Relaxed point defects in GaAl7O12 (R-3)

Each is one defect in a periodic cell, named by the atoms that it adds and removes. Nearby atoms may have rearranged, and its site needn't be the most stable one. Unless it was free, the lattice is the bulk crystal's, which may come from another functional.

One interstitial Al atom (Al29Ga4O48, charge +3), loosely relaxed in r2SCAN:
81
Lattice="-4.7878 -8.2928 0 -9.5756 0 0 0 -5.5285 -8.7039" pbc="T T T"
Al -11.95 -12.447 -8.471
Al -7.214 -12.433 -8.471
Al -9.593 -8.339 -8.47
O -8.85 -12.348 -7.654
O -11.059 -11.071 -7.654
O -8.847 -9.797 -7.655
O -13.616 -12.257 -7.64
O -6.241 -11.058 -7.586
O -4.082 -9.647 -7.607
O -6.317 -8.256 -7.608
O -11.27 -8.183 -7.586
O -8.598 -6.989 -7.638
O -3.992 -7.017 -7.605
O -6.457 -5.682 -7.586
O -1.755 -5.675 -7.639
Al -11.918 -9.728 -6.809
Al -7.256 -9.725 -6.809
Ga -9.585 -5.543 -6.837
Al -4.796 -5.471 -6.808
Al -4.798 -8.307 -6.534
Al -4.8 -11.145 -6.262
Al -7.253 -6.889 -6.261
Al -2.341 -6.891 -6.261
Ga -9.586 -11.073 -6.231
O -12.714 -10.934 -5.483
O -5.603 -9.599 -5.464
O -7.901 -8.434 -5.483
O -3.277 -8.36 -5.462
O -5.515 -6.968 -5.463
O -3.355 -5.558 -5.483
O -7.839 -10.941 -5.43
O -10.574 -9.627 -5.431
O -10.324 -6.819 -5.415
O -8.112 -5.546 -5.415
O -5.556 -4.36 -5.429
O -0.745 -4.268 -5.415
Al -9.579 -8.278 -4.6
Al -7.222 -4.169 -4.598
Al -2.381 -4.184 -4.598
Al -4.797 -8.308 -4.204
Al -11.988 -9.691 -4.107
Al -7.189 -9.682 -4.106
Al -9.585 -5.544 -4.1
Al -4.792 -5.548 -4.105
O -8.84 -9.505 -3.333
O -11.079 -8.299 -3.283
O -8.859 -7.034 -3.272
O -6.453 -5.46 -3.283
O -11.24 -5.426 -3.27
O -8.658 -4.169 -3.27
O -3.814 -4.207 -3.331
O -6.528 -2.915 -3.332
O -1.649 -2.871 -3.283
O -13.609 -9.608 -3.221
O -6.308 -8.32 -3.223
O -4.054 -6.993 -3.223
Ga -4.798 -2.778 -2.675
Al -11.955 -6.904 -2.414
Al -7.223 -6.916 -2.415
Al -9.58 -2.812 -2.414
Al -9.592 -8.277 -1.951
Al -7.216 -4.184 -1.952
Al -2.373 -4.173 -1.952
Ga -4.797 -8.31 -1.69
O -7.947 -8.218 -1.082
O -10.514 -6.919 -1.095
O -7.931 -5.663 -1.095
O -3.144 -5.629 -1.084
O -10.312 -4.054 -1.095
O -5.542 -4.096 -1.143
O -8.092 -2.789 -1.082
O -3.287 -2.768 -1.143
O -5.562 -1.481 -1.143
O -12.643 -8.173 -1.033
O -5.782 -6.881 -1.035
O -0.756 -1.584 -1.032
Al -9.586 -5.544 -0.266
Al -4.804 -5.542 -0.262
Al -7.184 -1.397 -0.259
Al -2.406 -1.405 -0.259
Al -4.797 -2.783 -0.163

One interstitial Al atom (Al29Ga4O48, charge +2, atomic moments summing to 0.8 μB), relaxed in r2SCAN:
81
Lattice="-4.7878 -8.2928 0 -9.5756 0 0 0 -5.5285 -8.7039" pbc="T T T"
Al -11.942 -12.442 -8.47
Al -7.221 -12.428 -8.471
Al -9.593 -8.348 -8.47
O -8.854 -12.355 -7.662
O -11.062 -11.065 -7.66
O -8.84 -9.798 -7.661
O -13.594 -12.21 -7.647
O -6.242 -11.057 -7.584
O -4.079 -9.636 -7.611
O -6.31 -8.264 -7.61
O -11.271 -8.184 -7.584
O -8.568 -7.033 -7.645
O -4.004 -7.018 -7.608
O -6.457 -5.683 -7.583
O -1.808 -5.68 -7.647
Ga -9.587 -5.545 -6.891
Al -11.918 -9.73 -6.809
Al -7.257 -9.724 -6.808
Al -4.794 -5.469 -6.809
Al -4.797 -8.308 -6.534
Al -4.801 -11.147 -6.26
Al -7.253 -6.886 -6.26
Al -2.338 -6.892 -6.261
Ga -9.586 -11.073 -6.178
O -12.714 -10.933 -5.486
O -5.591 -9.598 -5.461
O -7.9 -8.433 -5.485
O -3.284 -8.352 -5.459
O -5.517 -6.98 -5.458
O -3.354 -5.559 -5.486
O -7.788 -10.937 -5.422
O -10.603 -9.583 -5.424
O -10.331 -6.819 -5.408
O -8.11 -5.552 -5.41
O -5.577 -4.407 -5.423
O -0.741 -4.262 -5.407
Al -9.578 -8.27 -4.599
Al -7.229 -4.174 -4.599
Al -2.374 -4.188 -4.598
Al -4.798 -8.308 -4.192
Al -11.992 -9.684 -4.108
Al -7.182 -9.683 -4.106
Al -4.795 -5.557 -4.107
Al -9.585 -5.543 -4.119
O -8.83 -9.484 -3.335
O -11.082 -8.296 -3.269
O -8.862 -7.026 -3.273
O -6.453 -5.463 -3.27
O -11.231 -5.427 -3.271
O -8.663 -4.175 -3.272
O -3.801 -4.228 -3.335
O -6.552 -2.918 -3.336
O -1.645 -2.87 -3.27
O -13.608 -9.615 -3.226
O -6.313 -8.318 -3.225
O -4.048 -6.99 -3.226
Ga -4.799 -2.779 -2.721
Al -11.956 -6.899 -2.411
Al -7.227 -6.919 -2.412
Al -9.574 -2.814 -2.412
Al -9.597 -8.275 -1.954
Al -7.215 -4.189 -1.954
Al -2.368 -4.169 -1.954
Ga -4.798 -8.309 -1.645
O -7.95 -8.218 -1.096
O -10.508 -6.913 -1.093
O -7.94 -5.661 -1.094
O -3.142 -5.625 -1.096
O -10.309 -4.063 -1.093
O -5.548 -4.098 -1.14
O -8.089 -2.792 -1.096
O -3.283 -2.77 -1.142
O -5.563 -1.473 -1.139
O -12.62 -8.17 -1.03
O -5.795 -6.859 -1.031
O -0.765 -1.605 -1.03
Al -4.8 -5.531 -0.259
Al -7.18 -1.404 -0.258
Al -2.414 -1.406 -0.259
Al -9.586 -5.545 -0.246
Al -4.797 -2.78 -0.174

O in place of one Ga atom (Al28Ga3O49, charge +1, atomic moments summing to 1.8 μB), loosely relaxed in r2SCAN:
80
Lattice="-4.7878 -8.2928 0 -9.5756 0 0 0 -5.5285 -8.7039" pbc="T T T"
Al -11.863 -12.468 -8.519
Al -7.214 -12.393 -8.495
Al -9.646 -8.339 -8.521
Al -4.788 -8.326 -8.471
O -11.067 -11.048 -7.654
O -8.817 -9.739 -7.653
O -1.922 -5.658 -7.652
O -13.537 -12.463 -7.634
O -8.854 -12.338 -7.646
O -6.233 -11.091 -7.594
O -4.065 -9.881 -7.623
O -11.226 -8.183 -7.593
O -6.483 -8.147 -7.633
O -3.874 -6.949 -7.604
O -8.623 -6.749 -7.629
O -6.418 -5.644 -7.602
O -9.362 -5.596 -7.315
Al -11.985 -9.689 -6.772
Al -7.174 -9.661 -6.777
Al -4.752 -5.543 -6.761
Ga -9.577 -11.062 -6.221
Al -4.826 -11.098 -6.239
Al -7.137 -6.873 -6.241
Al -2.334 -6.926 -6.24
O -12.709 -10.98 -5.468
O -5.716 -9.659 -5.458
O -7.921 -8.382 -5.491
O -3.141 -8.43 -5.452
O -3.319 -5.536 -5.45
O -7.856 -10.936 -5.419
O -10.544 -9.64 -5.416
O -5.494 -6.814 -5.435
O -5.533 -4.315 -5.399
O -10.381 -6.842 -5.318
O -7.984 -5.568 -5.269
O -0.735 -4.168 -5.288
Al -9.563 -8.273 -4.6
Al -4.78 -8.305 -4.588
Al -2.405 -4.176 -4.573
Al -7.176 -4.119 -4.544
Al -9.593 -5.535 -4.214
Al -11.983 -9.651 -4.119
Al -7.156 -9.667 -4.129
Al -4.789 -5.56 -4.112
O -13.643 -9.599 -3.296
O -8.809 -9.508 -3.313
O -6.27 -8.271 -3.304
O -8.845 -7.007 -3.274
O -4.019 -7.028 -3.294
O -3.833 -4.205 -3.276
O -6.512 -2.869 -3.272
O -11.042 -8.318 -3.226
O -11.235 -5.406 -3.24
O -6.422 -5.418 -3.214
O -8.641 -4.161 -3.233
O -1.676 -2.858 -3.233
Al -11.95 -6.905 -2.455
Al -9.577 -2.788 -2.452
Ga -4.778 -2.759 -2.491
Al -7.205 -6.915 -2.445
Al -9.561 -8.268 -1.958
Ga -4.781 -8.301 -1.881
Al -2.381 -4.184 -1.927
Al -7.22 -4.148 -1.914
O -12.618 -8.198 -1.072
O -7.919 -8.186 -1.135
O -10.482 -6.9 -1.099
O -3.145 -5.675 -1.085
O -7.921 -5.642 -1.073
O -10.305 -4.05 -1.09
O -8.123 -2.728 -1.067
O -5.468 -1.474 -1.074
O -5.747 -6.882 -1.045
O -5.573 -4.037 -1.046
O -3.303 -2.819 -1.048
O -0.773 -1.541 -1.043
Al -4.811 -5.508 -0.279
Al -7.09 -1.39 -0.298
Al -2.45 -1.399 -0.261
Al -9.573 -5.525 -0.233

O in place of one Ga atom (Al28Ga3O49, charge -1), loosely relaxed in r2SCAN:
80
Lattice="-4.7878 -8.2928 0 -9.5756 0 0 0 -5.5285 -8.7039" pbc="T T T"
Al -11.945 -12.451 -8.473
Al -7.195 -12.379 -8.498
Al -9.596 -8.336 -8.478
Al -4.783 -8.283 -8.461
O -13.61 -12.205 -7.655
O -8.837 -12.368 -7.645
O -6.268 -11.053 -7.601
O -11.068 -11.041 -7.642
O -8.812 -9.789 -7.643
O -4.067 -9.776 -7.619
O -11.229 -8.181 -7.598
O -6.437 -8.171 -7.616
O -8.595 -7.038 -7.649
O -3.813 -6.899 -7.62
O -6.454 -5.636 -7.595
O -1.664 -5.629 -7.644
O -9.65 -5.528 -7.638
Al -12.004 -9.672 -6.761
Al -7.16 -9.649 -6.759
Al -4.779 -5.561 -6.761
Ga -9.573 -11.059 -6.217
Al -4.823 -11.15 -6.242
Al -2.3 -6.913 -6.223
Al -7.257 -6.841 -6.247
O -12.702 -10.951 -5.456
O -3.311 -5.531 -5.461
O -7.864 -10.937 -5.4
O -5.711 -9.671 -5.44
O -10.538 -9.64 -5.404
O -7.917 -8.411 -5.449
O -3.139 -8.412 -5.44
O -5.514 -6.812 -5.446
O -5.533 -4.314 -5.408
O -10.368 -6.88 -5.308
O -8.019 -5.545 -5.316
O -0.77 -4.173 -5.314
Al -9.569 -8.274 -4.568
Al -4.791 -8.297 -4.597
Al -7.205 -4.157 -4.577
Al -2.375 -4.166 -4.572
Al -9.577 -5.531 -4.315
Al -11.986 -9.661 -4.112
Al -7.158 -9.673 -4.114
Al -4.792 -5.555 -4.117
O -13.644 -9.593 -3.293
O -8.812 -9.516 -3.276
O -6.273 -8.268 -3.292
O -4.02 -7.021 -3.295
O -8.645 -4.161 -3.254
O -3.831 -4.199 -3.286
O -6.503 -2.878 -3.288
O -11.054 -8.336 -3.196
O -8.851 -7.026 -3.246
O -11.227 -5.412 -3.248
O -6.41 -5.41 -3.208
O -1.686 -2.849 -3.202
Ga -4.789 -2.77 -2.476
Al -11.944 -6.899 -2.438
Al -7.204 -6.898 -2.449
Al -9.571 -2.796 -2.444
Al -9.571 -8.271 -1.929
Ga -4.787 -8.293 -1.859
Al -7.205 -4.159 -1.942
Al -2.37 -4.166 -1.939
O -7.897 -8.19 -1.091
O -10.497 -6.904 -1.075
O -5.75 -6.848 -1.063
O -7.935 -5.643 -1.087
O -3.133 -5.644 -1.108
O -10.302 -4.053 -1.077
O -5.562 -4.028 -1.055
O -8.106 -2.765 -1.114
O -3.305 -2.806 -1.053
O -0.762 -1.559 -1.06
O -12.643 -8.183 -1.048
O -5.494 -1.464 -1.041
Al -2.419 -1.42 -0.255
Al -9.581 -5.535 -0.23
Al -4.787 -5.479 -0.244
Al -7.157 -1.41 -0.236

O in place of one Ga atom (Al28Ga3O49, charge -3), loosely relaxed in r2SCAN:
80
Lattice="-4.7878 -8.2928 0 -9.5756 0 0 0 -5.5285 -8.7039" pbc="T T T"
Al -4.807 -8.301 -8.468
Al -11.942 -12.443 -8.442
Al -7.05 -12.446 -8.417
Al -9.556 -8.278 -8.402
O -0.719 -5.119 -7.763
O -13.473 -12.069 -7.683
O -8.513 -7.07 -7.663
O -8.807 -12.364 -7.639
O -11.013 -11.036 -7.643
O -6.24 -10.997 -7.605
O -8.782 -9.795 -7.633
O -4.037 -9.708 -7.64
O -11.229 -8.238 -7.582
O -6.394 -8.199 -7.622
O -3.926 -6.974 -7.617
O -2.043 -5.819 -7.594
O -6.426 -5.628 -7.599
Al -12.006 -9.707 -6.778
Al -7.124 -9.631 -6.763
Al -4.772 -5.583 -6.773
Al -4.786 -11.234 -6.309
Al -7.319 -6.831 -6.304
Ga -9.551 -11.066 -6.232
Al -2.316 -6.962 -6.2
O -12.686 -10.95 -5.445
O -7.852 -10.948 -5.39
O -10.523 -9.651 -5.392
O -5.695 -9.687 -5.428
O -7.907 -8.424 -5.44
O -3.135 -8.429 -5.413
O -5.537 -6.817 -5.432
O -3.334 -5.557 -5.427
O -5.526 -4.312 -5.413
O -10.367 -6.891 -5.304
O -8.029 -5.536 -5.322
O -0.772 -4.167 -5.287
Al -9.558 -8.283 -4.565
Al -4.799 -8.304 -4.577
Al -7.197 -4.163 -4.579
Al -2.379 -4.18 -4.57
Al -9.574 -5.531 -4.325
Al -11.988 -9.666 -4.109
Al -7.139 -9.68 -4.117
Al -4.795 -5.571 -4.126
O -13.638 -9.595 -3.27
O -8.803 -9.523 -3.282
O -6.268 -8.278 -3.286
O -8.84 -7.025 -3.253
O -4.011 -7.029 -3.3
O -11.215 -5.419 -3.259
O -8.641 -4.159 -3.254
O -3.829 -4.199 -3.299
O -6.493 -2.878 -3.293
O -11.043 -8.333 -3.2
O -6.422 -5.392 -3.243
O -1.672 -2.852 -3.189
Ga -4.784 -2.773 -2.475
Al -11.944 -6.9 -2.424
Al -7.191 -6.89 -2.431
Al -9.553 -2.795 -2.407
Al -9.558 -8.27 -1.921
Al -7.192 -4.17 -1.939
Al -2.336 -4.16 -1.942
Ga -4.796 -8.284 -1.775
O -5.727 -6.75 -1.189
O -3.092 -5.623 -1.157
O -12.623 -8.172 -1.057
O -7.875 -8.201 -1.124
O -10.473 -6.904 -1.073
O -7.908 -5.648 -1.086
O -10.276 -4.053 -1.073
O -5.538 -4.032 -1.074
O -8.085 -2.775 -1.136
O -3.3 -2.809 -1.079
O -5.506 -1.466 -1.06
O -0.773 -1.567 -1.037
Al -9.531 -5.537 -0.218
Al -4.712 -5.48 -0.229
Al -7.181 -1.421 -0.199
Al -2.457 -1.45 -0.233

O in place of one Ga atom (Al28Ga3O49, charge -5), loosely relaxed in r2SCAN:
80
Lattice="-4.7878 -8.2928 0 -9.5756 0 0 0 -5.5285 -8.7039" pbc="T T T"
Al -11.985 -12.453 -8.45
Al -7.153 -12.452 -8.503
Al -9.549 -8.266 -8.527
Al -4.791 -8.3 -8.489
O -1.782 -5.704 -7.965
O -8.845 -12.387 -7.667
O -13.558 -12.215 -7.681
O -11.043 -11.028 -7.684
O -8.784 -9.805 -7.678
O -4.019 -9.721 -7.71
O -6.407 -8.208 -7.661
O -8.549 -7.031 -7.697
O -3.931 -6.922 -7.729
O -6.244 -11.084 -7.609
O -11.195 -8.182 -7.645
O -6.446 -5.634 -7.62
Al -7.099 -9.661 -6.784
Al -12.04 -9.609 -6.79
Al -4.77 -5.632 -6.803
Al -1.929 -6.433 -6.38
Ga -9.572 -11.084 -6.27
Al -7.349 -6.834 -6.326
Al -4.827 -11.592 -6.186
O -1.162 -4.802 -5.926
O -12.622 -11.01 -5.493
O -5.758 -9.624 -5.472
O -7.928 -8.421 -5.474
O -5.561 -6.829 -5.484
O -3.383 -5.581 -5.487
O -7.844 -10.96 -5.429
O -10.505 -9.673 -5.425
O -3.144 -8.488 -5.444
O -5.524 -4.329 -5.429
O -10.283 -6.984 -5.289
O -8.046 -5.5 -5.345
Al -4.774 -8.323 -4.674
Al -9.546 -8.341 -4.58
Al -2.266 -4.164 -4.647
Al -7.153 -4.182 -4.539
O -9.975 -3.521 -4.444
Al -9.591 -5.508 -4.344
Al -11.996 -9.683 -4.178
Al -4.757 -5.593 -4.169
Al -7.15 -9.662 -4.14
O -13.631 -9.618 -3.31
O -8.842 -9.528 -3.333
O -6.265 -8.266 -3.321
O -4.007 -7.053 -3.331
O -8.842 -7.029 -3.276
O -11.23 -5.423 -3.294
O -3.831 -4.228 -3.326
O -6.46 -2.881 -3.309
O -11.065 -8.349 -3.218
O -6.338 -5.461 -3.24
O -8.439 -4.32 -3.112
O -1.913 -2.726 -3.033
Al -9.622 -2.915 -2.719
Al -11.96 -6.915 -2.451
Al -7.197 -6.916 -2.459
Ga -4.766 -2.79 -2.498
Al -9.601 -8.281 -1.97
Al -2.399 -4.151 -1.951
Ga -4.799 -8.348 -1.869
Al -7.158 -4.185 -1.882
O -7.947 -8.216 -1.231
O -3.12 -5.649 -1.157
O -10.291 -4.088 -1.157
O -12.636 -8.182 -1.089
O -10.497 -6.908 -1.106
O -5.719 -6.85 -1.112
O -7.894 -5.691 -1.056
O -5.538 -4.077 -1.067
O -8.063 -2.793 -1.122
O -3.356 -2.815 -1.068
O -0.748 -1.603 -1.124
O -5.538 -1.479 -1.104
Al -9.571 -5.535 -0.252
Al -2.442 -1.427 -0.289
Al -4.735 -5.514 -0.159
Al -7.191 -1.431 -0.233

O in place of one Ga atom (Al28Ga3O49, charge +2, atomic moments summing to 0.9 μB), loosely relaxed in r2SCAN:
80
Lattice="-4.7878 -8.2928 0 -9.5756 0 0 0 -5.5285 -8.7039" pbc="T T T"
Al -11.916 -12.449 -8.484
Al -7.178 -12.398 -8.487
Al -9.67 -8.403 -8.538
Al -4.787 -8.304 -8.485
O -8.835 -12.364 -7.655
O -11.051 -11.046 -7.656
O -8.82 -9.765 -7.659
O -13.548 -12.192 -7.621
O -6.245 -11.072 -7.588
O -4.054 -9.798 -7.625
O -11.235 -8.188 -7.599
O -6.499 -8.13 -7.632
O -8.801 -6.864 -7.611
O -3.855 -6.923 -7.629
O -6.484 -5.662 -7.59
O -1.762 -5.685 -7.633
O -9.494 -5.841 -7.109
Al -11.971 -9.687 -6.77
Al -7.182 -9.661 -6.793
Al -4.773 -5.535 -6.776
Al -4.787 -11.032 -6.291
Al -2.395 -6.933 -6.28
Ga -9.578 -11.058 -6.233
Al -7.111 -6.881 -6.216
O -12.702 -10.951 -5.459
O -5.715 -9.642 -5.47
O -7.933 -8.371 -5.498
O -3.134 -8.419 -5.455
O -3.313 -5.531 -5.471
O -7.865 -10.934 -5.414
O -10.529 -9.63 -5.41
O -5.479 -6.814 -5.439
O -5.537 -4.316 -5.413
O -10.401 -6.823 -5.3
O -8.047 -5.569 -5.312
O -0.738 -4.114 -5.244
Al -9.54 -8.305 -4.572
Al -4.769 -8.302 -4.582
Al -2.47 -4.182 -4.574
Al -7.181 -4.118 -4.571
Al -11.98 -9.653 -4.124
Al -7.143 -9.659 -4.148
Al -4.803 -5.571 -4.112
Al -9.555 -5.542 -4.123
O -13.63 -9.592 -3.295
O -8.787 -9.513 -3.301
O -6.268 -8.274 -3.307
O -8.833 -7.024 -3.258
O -4.016 -7.025 -3.291
O -11.229 -5.415 -3.266
O -8.643 -4.15 -3.25
O -3.834 -4.212 -3.284
O -6.509 -2.869 -3.274
O -1.63 -2.882 -3.29
O -11.032 -8.299 -3.25
O -6.438 -5.41 -3.241
Ga -4.777 -2.764 -2.497
Al -11.952 -6.907 -2.439
Al -7.179 -6.91 -2.434
Al -9.551 -2.773 -2.444
Al -9.544 -8.265 -1.936
Ga -4.784 -8.299 -1.882
Al -7.198 -4.151 -1.913
Al -2.378 -4.194 -1.928
O -7.89 -8.184 -1.103
O -10.495 -6.918 -1.09
O -5.736 -6.871 -1.051
O -3.128 -5.669 -1.112
O -7.914 -5.647 -1.088
O -10.3 -4.075 -1.113
O -3.289 -2.815 -1.078
O -8.126 -2.734 -1.063
O -0.773 -1.568 -1.076
O -5.462 -1.464 -1.081
O -12.643 -8.202 -1.039
O -5.561 -4.032 -1.046
Al -4.785 -5.503 -0.276
Al -7.081 -1.392 -0.312
Al -2.43 -1.413 -0.278
Al -9.564 -5.558 -0.243

O in place of one Ga atom (Al28Ga3O49, charge -2, atomic moments summing to 0.9 μB), loosely relaxed in r2SCAN:
80
Lattice="-4.7878 -8.2928 0 -9.5756 0 0 0 -5.5285 -8.7039" pbc="T T T"
Al -7.212 -12.362 -8.505
Al -4.775 -8.284 -8.465
Al -11.964 -12.444 -8.438
Al -9.554 -8.3 -8.438
O -13.519 -12.096 -7.653
O -8.495 -7.11 -7.658
O -8.844 -12.368 -7.645
O -6.258 -11.064 -7.602
O -11.041 -11.02 -7.643
O -8.792 -9.804 -7.643
O -4.046 -9.712 -7.625
O -11.222 -8.167 -7.59
O -6.373 -8.206 -7.618
O -3.839 -6.906 -7.624
O -6.433 -5.632 -7.596
O -1.825 -5.635 -7.636
O -9.941 -5.54 -7.646
Al -12.004 -9.67 -6.77
Al -7.131 -9.646 -6.768
Al -4.787 -5.569 -6.762
Al -4.783 -11.192 -6.276
Al -7.291 -6.845 -6.285
Ga -9.567 -11.056 -6.225
Al -2.32 -6.921 -6.218
O -3.322 -5.536 -5.45
O -12.686 -10.938 -5.439
O -7.861 -10.945 -5.401
O -5.698 -9.69 -5.435
O -10.533 -9.635 -5.403
O -7.906 -8.424 -5.44
O -3.138 -8.409 -5.426
O -5.524 -6.814 -5.44
O -5.532 -4.311 -5.407
O -10.38 -6.883 -5.305
O -8.02 -5.548 -5.318
O -0.771 -4.176 -5.315
Al -9.564 -8.275 -4.573
Al -4.796 -8.304 -4.589
Al -7.205 -4.16 -4.582
Al -2.373 -4.168 -4.573
Al -9.576 -5.531 -4.326
Al -11.989 -9.662 -4.11
Al -7.153 -9.678 -4.121
Al -4.793 -5.562 -4.119
O -13.643 -9.591 -3.282
O -8.813 -9.521 -3.282
O -6.272 -8.276 -3.288
O -8.852 -7.027 -3.254
O -4.023 -7.022 -3.288
O -11.222 -5.413 -3.257
O -8.643 -4.161 -3.26
O -3.83 -4.196 -3.296
O -6.495 -2.882 -3.293
O -11.054 -8.333 -3.196
O -6.412 -5.413 -3.213
O -1.679 -2.851 -3.202
Al -7.203 -6.905 -2.453
Ga -4.787 -2.773 -2.472
Al -11.948 -6.894 -2.422
Al -9.563 -2.796 -2.428
Al -9.582 -8.27 -1.93
Al -7.193 -4.165 -1.944
Al -2.358 -4.16 -1.944
Ga -4.783 -8.29 -1.817
O -7.909 -8.188 -1.112
O -10.496 -6.899 -1.074
O -5.762 -6.84 -1.065
O -7.942 -5.641 -1.093
O -3.117 -5.629 -1.14
O -10.296 -4.042 -1.075
O -5.545 -4.045 -1.064
O -8.093 -2.775 -1.14
O -3.3 -2.798 -1.068
O -0.769 -1.558 -1.053
O -12.634 -8.179 -1.044
O -5.5 -1.468 -1.048
Al -2.435 -1.418 -0.253
Al -9.588 -5.522 -0.227
Al -4.742 -5.489 -0.211
Al -7.164 -1.427 -0.209

O in place of one Ga atom (Al28Ga3O49, charge -4, atomic moments summing to 0.9 μB), loosely relaxed in r2SCAN:
80
Lattice="-4.7878 -8.2928 0 -9.5756 0 0 0 -5.5285 -8.7039" pbc="T T T"
Al -9.548 -8.271 -8.473
Al -4.782 -8.304 -8.497
Al -11.991 -12.456 -8.448
Al -7.102 -12.47 -8.382
O -1.812 -5.779 -7.823
O -13.564 -12.181 -7.691
O -11.036 -11.048 -7.676
O -6.257 -10.95 -7.737
O -8.796 -9.8 -7.67
O -4.02 -9.731 -7.69
O -6.395 -8.193 -7.659
O -8.543 -7.029 -7.692
O -3.91 -6.957 -7.668
O -8.832 -12.388 -7.644
O -11.21 -8.23 -7.632
O -6.439 -5.628 -7.615
Al -12.018 -9.674 -6.805
Al -7.121 -9.637 -6.804
Al -4.78 -5.617 -6.787
Al -2.203 -6.817 -6.36
Al -4.827 -11.381 -6.272
Ga -9.572 -11.074 -6.254
Al -7.339 -6.826 -6.324
O -1.367 -4.433 -6.169
O -12.628 -10.957 -5.495
O -5.721 -9.689 -5.483
O -7.917 -8.41 -5.474
O -3.116 -8.413 -5.474
O -5.563 -6.84 -5.47
O -3.385 -5.617 -5.463
O -7.879 -10.921 -5.408
O -10.509 -9.635 -5.435
O -5.53 -4.328 -5.42
O -10.33 -6.86 -5.315
O -8.017 -5.527 -5.314
Al -4.785 -8.324 -4.663
Al -2.339 -4.201 -4.68
Al -9.562 -8.28 -4.604
Al -7.173 -4.162 -4.553
O -9.943 -3.813 -4.65
Al -11.973 -9.672 -4.173
Al -9.515 -5.558 -4.242
Al -4.78 -5.601 -4.151
Al -7.158 -9.68 -4.14
O -13.629 -9.637 -3.34
O -8.832 -9.518 -3.329
O -6.261 -8.288 -3.319
O -4.014 -7.065 -3.316
O -8.834 -7.036 -3.265
O -11.224 -5.436 -3.297
O -3.818 -4.223 -3.339
O -6.459 -2.874 -3.326
O -11.054 -8.333 -3.237
O -6.355 -5.457 -3.21
O -8.479 -4.259 -3.108
O -1.777 -2.79 -3.123
Al -9.566 -2.868 -2.528
Ga -4.762 -2.785 -2.513
Al -11.951 -6.911 -2.443
Al -7.185 -6.931 -2.406
Al -9.587 -8.294 -1.96
Al -2.37 -4.16 -1.977
Ga -4.779 -8.337 -1.869
Al -7.151 -4.204 -1.88
O -7.931 -8.238 -1.202
O -3.115 -5.644 -1.167
O -12.624 -8.19 -1.093
O -10.488 -6.916 -1.104
O -5.723 -6.887 -1.078
O -7.898 -5.705 -1.065
O -10.286 -4.087 -1.13
O -5.507 -4.049 -1.107
O -8.066 -2.788 -1.129
O -3.315 -2.808 -1.09
O -0.736 -1.602 -1.111
O -5.521 -1.477 -1.089
Al -2.429 -1.414 -0.297
Al -9.551 -5.552 -0.246
Al -4.738 -5.506 -0.207
Al -7.181 -1.428 -0.221

O in place of one Al atom (Al27Ga4O49, charge +1, atomic moments summing to 1.8 μB), loosely relaxed in r2SCAN:
80
Lattice="-4.7878 -8.2928 0 -9.5756 0 0 0 -5.5285 -8.7039" pbc="T T T"
Al -11.965 -12.445 -8.453
Al -4.786 -8.311 -8.463
Al -7.188 -12.438 -8.436
Al -9.589 -8.313 -8.445
O -8.848 -12.359 -7.653
O -8.613 -6.967 -7.663
O -1.725 -5.661 -7.658
O -13.61 -12.288 -7.637
O -11.061 -11.05 -7.648
O -6.264 -11.05 -7.617
O -8.819 -9.782 -7.648
O -4.055 -9.784 -7.605
O -11.252 -8.213 -7.627
O -6.442 -8.201 -7.626
O -3.874 -6.929 -7.629
O -6.419 -5.65 -7.649
Al -11.978 -9.689 -6.773
Al -7.18 -9.676 -6.771
Al -4.783 -5.544 -6.782
Ga -9.582 -5.541 -6.693
Al -4.775 -11.02 -6.291
Al -7.136 -6.958 -6.321
Al -2.446 -6.932 -6.308
Ga -9.57 -11.066 -6.234
O -7.951 -5.532 -5.579
O -10.382 -6.909 -5.544
O -5.498 -6.824 -5.455
O -3.321 -5.533 -5.459
O -0.804 -4.157 -5.543
O -12.704 -10.977 -5.439
O -7.87 -10.925 -5.402
O -10.547 -9.655 -5.406
O -5.723 -9.654 -5.444
O -7.934 -8.392 -5.449
O -3.148 -8.432 -5.439
O -5.523 -4.322 -5.426
Al -9.613 -8.251 -4.642
Al -4.793 -8.301 -4.592
Al -7.176 -4.202 -4.644
Al -2.342 -4.17 -4.614
Al -11.995 -9.674 -4.122
Al -7.165 -9.664 -4.121
Al -4.778 -5.562 -4.135
O -9.391 -5.534 -3.586
O -13.649 -9.634 -3.29
O -8.827 -9.415 -3.281
O -11.016 -8.277 -3.255
O -6.281 -8.27 -3.288
O -4.035 -7.04 -3.294
O -8.772 -6.852 -3.28
O -8.629 -4.285 -3.257
O -3.843 -4.186 -3.295
O -6.553 -2.919 -3.279
O -1.669 -2.883 -3.252
O -11.451 -5.401 -3.231
O -6.422 -5.419 -3.246
Ga -4.793 -2.744 -2.491
Al -11.986 -6.947 -2.399
Al -7.094 -6.89 -2.364
Al -9.637 -2.761 -2.374
Al -9.619 -8.32 -1.861
Ga -4.778 -8.313 -1.868
Al -7.119 -4.175 -1.866
Al -2.42 -4.145 -1.886
O -12.637 -8.198 -1.074
O -7.925 -8.168 -1.129
O -10.492 -6.891 -1.12
O -5.735 -6.877 -1.052
O -3.142 -5.658 -1.082
O -7.908 -5.643 -1.086
O -10.307 -4.065 -1.112
O -8.122 -2.797 -1.134
O -3.314 -2.763 -1.066
O -0.766 -1.558 -1.063
O -5.537 -1.503 -1.066
O -5.515 -4.058 -1.041
Al -9.572 -5.536 -0.229
Al -4.767 -5.535 -0.211
Al -7.194 -1.421 -0.238
Al -2.416 -1.373 -0.237
